Relaxed crystal structures

Zr2O (Pn-3m), no spin, relaxed in r2SCAN:
{"group": "Pn-3m", "origin": 1, "cell": {"a": 4.843}, "sites": [["O", "2a", 0, 0, 0], ["Zr", "4b", 0.25, 0.25, 0.25]]}

Zr2N (Pn-3m), no spin, relaxed in r2SCAN:
{"group": "Pn-3m", "origin": 1, "cell": {"a": 4.875}, "sites": [["N", "2a", 0, 0, 0], ["Zr", "4b", 0.25, 0.25, 0.25]]}

Zr2C (Pn-3m), no spin, relaxed in r2SCAN:
{"group": "Pn-3m", "origin": 1, "cell": {"a": 4.95}, "sites": [["C", "2a", 0, 0, 0], ["Zr", "4b", 0.25, 0.25, 0.25]]}
